Relaxed surfaces of TiGaTe (P4/nmm)

Miller indices refer to the conventional cell with roughly a = 3.8 Å, c = 8.1 Å. A slab's termination, or an adsorbate's site, needn't be the most stable one. Unless it was free, the lattice is the bulk crystal's, which may come from another functional.

A (001) slab (2 Ga, 2 Te and 2 Ti atoms), relaxed in r2SCAN:
6
Lattice="3.7315 0 0 0 3.7315 0 0 0 20.8433" pbc="T T F"
Te 2.799 2.799 7.249
Ti 0.933 0.933 8.306
Ga 2.799 0.933 10.422
Ga 0.933 2.799 10.422
Ti 2.799 2.799 12.537
Te 0.933 0.933 13.594

A (001) slab with Cl added as an adsorbate (1 Cl, 4 Ga, 4 Te and 4 Ti atoms), relaxed in r2SCAN with the first 8 atoms held:
13
Lattice="3.7315 3.7315 0 -3.7315 3.7315 0 0 0 20.8433" pbc="T T F"
Te -0.933 2.799 5.999
Te 2.799 2.799 5.999
Ti 0.933 0.933 7.056
Ti 0.933 4.664 7.056
Ga -0.933 0.933 9.172
Ga -2.799 2.799 9.172
Ga 0.933 2.799 9.172
Ga -0.933 4.664 9.172
Ti -0.933 6.529 11.289
Ti -0.933 2.799 11.372
Te 0.932 0.932 12.182
Te 0.933 4.664 12.182
Cl -0.933 2.799 13.975
